Relaxed structures: Fm-3m LiI(100) on Fd-3m Si(100)

8 cells of LiI(100) on 9 of Si(100), with [010] along [011]; the film is strained by −3.5% and −3.5% in the plane and +2.7% along its normal. The learned potential PET-MAD placed the film on the substrate, for up to three pairs of terminations. DFT then relaxed up to 6 Å on each side of the interface, with the rest of the substrate held and the rest of the film rigid, and the same atoms of each slab alone.

The interface (18 H, 56 I, 56 Li and 153 Si atoms), relaxed in r2SCAN+rVV10:
283
Lattice="11.5209 0 0 0 11.5209 0 0 0 57.6" pbc="T T F"
H 1.923 1.66 6.705
H 5.763 1.66 6.705
H 9.603 1.66 6.705
H 1.923 5.5 6.705
H 5.763 5.5 6.705
H 9.603 5.5 6.705
H 1.923 9.34 6.705
H 5.763 9.34 6.705
H 9.603 9.34 6.705
H 1.915 3.691 7.855
H 5.755 3.691 7.855
H 9.595 3.691 7.855
H 1.915 7.531 7.855
H 5.755 7.531 7.855
H 9.595 7.531 7.855
H 1.915 11.371 7.855
H 5.755 11.371 7.855
H 9.595 11.371 7.855
Si 1.92 2.223 8.079
Si 5.76 2.223 8.079
Si 9.6 2.223 8.079
Si 1.92 6.063 8.079
Si 5.76 6.063 8.079
Si 9.6 6.063 8.079
Si 1.92 9.904 8.079
Si 5.76 9.904 8.079
Si 9.6 9.904 8.079
Si 3.839 1.896 9.37
Si 7.679 1.896 9.37
Si 11.52 1.896 9.37
Si 3.839 5.736 9.37
Si 7.679 5.736 9.37
Si 11.52 5.736 9.37
Si 3.839 9.576 9.37
Si 7.679 9.576 9.37
Si 11.52 9.576 9.37
Si 0 3.818 10.726
Si 3.841 3.818 10.726
Si 7.681 3.818 10.726
Si 0 7.658 10.726
Si 3.841 7.658 10.726
Si 7.681 7.658 10.726
Si 0 11.498 10.726
Si 3.841 11.498 10.726
Si 7.681 11.498 10.726
Si 1.92 0.002 12.082
Si 5.76 0.002 12.082
Si 9.6 0.002 12.082
Si 1.92 3.842 12.082
Si 5.76 3.842 12.082
Si 9.6 3.842 12.082
Si 1.92 7.683 12.082
Si 5.76 7.683 12.082
Si 9.6 7.683 12.082
Si 1.92 1.92 13.437
Si 5.76 1.92 13.437
Si 9.601 1.92 13.437
Si 1.92 5.76 13.437
Si 5.76 5.76 13.437
Si 9.601 5.76 13.437
Si 1.92 9.601 13.437
Si 5.76 9.601 13.437
Si 9.601 9.601 13.437
Si 0 1.92 14.795
Si 3.84 1.92 14.795
Si 7.681 1.92 14.795
Si 0 5.76 14.795
Si 3.84 5.76 14.795
Si 7.681 5.76 14.795
Si 0 9.601 14.795
Si 3.84 9.601 14.795
Si 7.681 9.601 14.795
Si 0 0 16.152
Si 3.84 0 16.152
Si 7.681 0 16.152
Si 0 3.84 16.152
Si 3.84 3.84 16.152
Si 7.681 3.84 16.152
Si 0 7.681 16.152
Si 3.84 7.681 16.152
Si 7.681 7.681 16.152
Si 1.92 0 17.51
Si 5.76 0 17.51
Si 9.601 0 17.51
Si 1.92 3.84 17.51
Si 5.76 3.84 17.51
Si 9.601 3.84 17.51
Si 1.92 7.681 17.51
Si 5.76 7.681 17.51
Si 9.601 7.681 17.51
Si 1.92 1.92 18.868
Si 5.76 1.92 18.868
Si 9.601 1.92 18.868
Si 1.92 5.76 18.868
Si 5.76 5.76 18.868
Si 9.601 5.76 18.868
Si 1.92 9.601 18.868
Si 5.76 9.601 18.868
Si 9.601 9.601 18.868
Si 0 1.92 20.226
Si 3.84 1.92 20.226
Si 7.681 1.92 20.226
Si 0 5.76 20.226
Si 3.84 5.76 20.226
Si 7.681 5.76 20.226
Si 0 9.601 20.226
Si 3.84 9.601 20.226
Si 7.681 9.601 20.226
Si 0 0 21.583
Si 3.84 0 21.583
Si 7.681 0 21.583
Si 0 3.84 21.583
Si 3.84 3.84 21.583
Si 7.681 3.84 21.583
Si 0 7.681 21.583
Si 3.84 7.681 21.583
Si 7.681 7.681 21.583
Si 1.92 0 22.941
Si 5.76 0 22.941
Si 9.601 0 22.941
Si 1.92 3.84 22.941
Si 5.76 3.84 22.941
Si 9.601 3.84 22.941
Si 1.92 7.681 22.941
Si 5.76 7.681 22.941
Si 9.601 7.681 22.941
Si 1.92 1.92 24.299
Si 5.76 1.92 24.299
Si 9.601 1.92 24.299
Si 1.92 5.76 24.299
Si 5.76 5.76 24.299
Si 9.601 5.76 24.299
Si 1.92 9.601 24.299
Si 5.76 9.601 24.299
Si 9.601 9.601 24.299
Si 3.843 1.945 25.585
Si 3.838 5.78 25.606
Si 3.852 9.621 25.582
Si 0.012 1.911 25.681
Si 7.664 1.9 25.685
Si 0.004 5.751 25.708
Si 7.669 5.761 25.695
Si 0.002 9.593 25.701
Si 7.675 9.584 25.691
Si 3.84 0.024 26.879
Si 3.808 3.856 26.924
Si 3.821 7.717 26.916
Si 0.04 3.815 27.073
Si 7.664 3.824 27.053
Si 7.666 7.67 27.098
Si 11.504 7.68 27.12
Si 0.021 11.515 27.072
Si 7.684 11.502 27.072
Si 2.015 0.119 28.339
Si 5.679 11.477 28.325
Si 9.602 3.728 28.377
Si 2.01 3.845 28.404
Si 5.696 3.847 28.389
Si 1.99 7.696 28.395
Si 5.682 7.807 28.389
Si 9.617 11.446 28.447
Si 9.546 7.6 28.536
Si 4.762 5.834 29.191
Si 4.846 1.889 29.375
Si 2.783 9.691 29.387
Si 9.082 1.833 29.706
Si 2.496 1.948 29.744
Si 10.108 5.577 29.699
Si 2.458 5.806 29.708
Si 10.195 9.547 29.736
Si 5.158 9.669 29.739
Li 0.478 4.825 31.333
I 8.085 4.96 31.572
I 10.922 1.878 31.795
I 5.54 1.615 32.043
I 8.34 10.014 32.069
I 2.308 10.123 32.085
Li 8.233 2.099 32.173
Li 2.469 6.878 32.233
Li 11.106 9.779 32.209
Li 2.276 1.524 32.275
Li 5.492 9.963 32.307
I 5.216 7.215 32.733
Li 5.26 4.434 32.756
Li 8.37 7.36 32.838
I 11.241 7.111 32.897
I 2.541 4.172 33.078
I 8.279 1.476 35.361
I 5.431 10.151 35.49
I 2.524 1.322 35.648
Li 5.351 7.214 35.597
Li 8.308 10.124 35.646
I 11.145 10.139 35.583
I 5.493 4.268 35.68
I 8.254 7.212 35.68
Li 11.215 7.157 35.68
Li 2.45 4.319 35.819
I 11.118 4.264 35.802
I 2.541 7.232 35.836
Li 5.401 1.431 35.862
Li 11.153 1.451 35.851
Li 8.337 4.308 35.905
Li 2.503 10.036 35.88
Li 2.525 1.43 38.75
I 5.405 1.43 38.75
Li 8.285 1.43 38.75
I 11.166 1.43 38.75
I 2.525 4.31 38.75
Li 5.405 4.31 38.75
I 8.285 4.31 38.75
Li 11.166 4.31 38.75
Li 2.525 7.19 38.75
I 5.405 7.19 38.75
Li 8.285 7.19 38.75
I 11.166 7.19 38.75
I 2.525 10.07 38.75
Li 5.405 10.07 38.75
I 8.285 10.07 38.75
Li 11.166 10.07 38.75
I 2.525 1.43 41.817
Li 5.405 1.43 41.817
I 8.285 1.43 41.817
Li 11.166 1.43 41.817
Li 2.525 4.31 41.817
I 5.405 4.31 41.817
Li 8.285 4.31 41.817
I 11.166 4.31 41.817
I 2.525 7.19 41.817
Li 5.405 7.19 41.817
I 8.285 7.19 41.817
Li 11.166 7.19 41.817
Li 2.525 10.07 41.817
I 5.405 10.07 41.817
Li 8.285 10.07 41.817
I 11.166 10.07 41.817
Li 2.525 1.43 44.883
I 5.405 1.43 44.883
Li 8.285 1.43 44.883
I 11.166 1.43 44.883
I 2.525 4.31 44.883
Li 5.405 4.31 44.883
I 8.285 4.31 44.883
Li 11.166 4.31 44.883
Li 2.525 7.19 44.883
I 5.405 7.19 44.883
Li 8.285 7.19 44.883
I 11.166 7.19 44.883
I 2.525 10.07 44.883
Li 5.405 10.07 44.883
I 8.285 10.07 44.883
Li 11.166 10.07 44.883
I 2.529 1.431 47.872
I 8.289 1.431 47.872
I 5.409 4.311 47.872
I 11.17 4.311 47.872
I 2.529 7.191 47.872
I 8.289 7.191 47.872
I 5.409 10.071 47.872
I 11.17 10.071 47.872
Li 5.407 1.433 48.087
Li 11.168 1.433 48.087
Li 2.527 4.313 48.087
Li 8.288 4.313 48.087
Li 5.407 7.193 48.087
Li 11.168 7.193 48.087
Li 2.527 10.073 48.087
Li 8.288 10.073 48.087
Li 2.525 1.432 50.687
Li 8.286 1.432 50.687
Li 5.405 4.312 50.687
Li 11.166 4.312 50.687
Li 2.525 7.192 50.687
Li 8.286 7.192 50.687
Li 5.405 10.072 50.687
Li 11.166 10.072 50.687
I 5.407 1.43 51.016
I 11.168 1.43 51.016
I 2.527 4.31 51.016
I 8.288 4.31 51.016
I 5.407 7.19 51.016
I 11.168 7.19 51.016
I 2.527 10.07 51.016
I 8.288 10.07 51.016

The strained slab of Fm-3m LiI(100) alone (56 I and 56 Li atoms), relaxed in r2SCAN+rVV10:
112
Lattice="11.5209 0 0 0 11.5209 0 0 0 32" pbc="T T F"
I 5.412 1.419 6.797
I 11.172 1.415 6.793
I 2.532 4.299 6.797
I 8.292 4.294 6.795
I 5.414 7.179 6.794
I 11.176 7.176 6.792
I 2.534 10.061 6.797
I 8.293 10.057 6.794
Li 2.532 1.421 7.135
Li 8.285 1.417 7.137
Li 5.41 4.299 7.135
Li 11.17 4.3 7.131
Li 2.532 7.183 7.135
Li 8.292 7.176 7.133
Li 5.411 10.063 7.134
Li 11.172 10.058 7.134
Li 5.411 1.42 9.74
Li 11.175 1.422 9.721
Li 2.532 4.3 9.735
Li 8.293 4.302 9.732
Li 5.412 7.18 9.724
Li 11.173 7.181 9.724
Li 2.532 10.059 9.741
Li 8.294 10.063 9.728
I 2.532 1.415 9.949
I 8.296 1.419 9.949
I 5.414 4.299 9.948
I 11.175 4.3 9.945
I 2.532 7.175 9.947
I 8.293 7.179 9.946
I 5.415 10.056 9.947
I 11.174 10.059 9.948
Li 2.53 1.417 12.942
I 5.41 1.417 12.942
Li 8.29 1.417 12.942
I 11.171 1.417 12.942
I 2.53 4.297 12.942
Li 5.41 4.297 12.942
I 8.29 4.297 12.942
Li 11.171 4.297 12.942
Li 2.53 7.177 12.942
I 5.41 7.177 12.942
Li 8.29 7.177 12.942
I 11.171 7.177 12.942
I 2.53 10.058 12.942
Li 5.41 10.058 12.942
I 8.29 10.058 12.942
Li 11.171 10.058 12.942
I 2.53 1.417 16.009
Li 5.41 1.417 16.009
I 8.29 1.417 16.009
Li 11.171 1.417 16.009
Li 2.53 4.297 16.009
I 5.41 4.297 16.009
Li 8.29 4.297 16.009
I 11.171 4.297 16.009
I 2.53 7.177 16.009
Li 5.41 7.177 16.009
I 8.29 7.177 16.009
Li 11.171 7.177 16.009
Li 2.53 10.058 16.009
I 5.41 10.058 16.009
Li 8.29 10.058 16.009
I 11.171 10.058 16.009
Li 2.53 1.417 19.075
I 5.41 1.417 19.075
Li 8.29 1.417 19.075
I 11.171 1.417 19.075
I 2.53 4.297 19.075
Li 5.41 4.297 19.075
I 8.29 4.297 19.075
Li 11.171 4.297 19.075
Li 2.53 7.177 19.075
I 5.41 7.177 19.075
Li 8.29 7.177 19.075
I 11.171 7.177 19.075
I 2.53 10.058 19.075
Li 5.41 10.058 19.075
I 8.29 10.058 19.075
Li 11.171 10.058 19.075
I 2.534 1.418 22.064
I 8.294 1.418 22.064
I 5.414 4.298 22.064
I 11.175 4.298 22.064
I 2.534 7.178 22.064
I 8.294 7.178 22.064
I 5.414 10.058 22.064
I 11.175 10.058 22.064
Li 5.412 1.42 22.279
Li 11.173 1.42 22.279
Li 2.532 4.3 22.279
Li 8.293 4.3 22.279
Li 5.412 7.18 22.279
Li 11.173 7.18 22.279
Li 2.532 10.061 22.279
Li 8.293 10.061 22.279
Li 2.53 1.419 24.879
Li 8.291 1.419 24.879
Li 5.41 4.299 24.879
Li 11.171 4.299 24.879
Li 2.53 7.179 24.879
Li 8.291 7.179 24.879
Li 5.41 10.06 24.879
Li 11.171 10.06 24.879
I 5.412 1.417 25.208
I 11.173 1.417 25.208
I 2.532 4.297 25.208
I 8.293 4.297 25.208
I 5.412 7.177 25.208
I 11.173 7.177 25.208
I 2.532 10.058 25.208
I 8.293 10.058 25.208
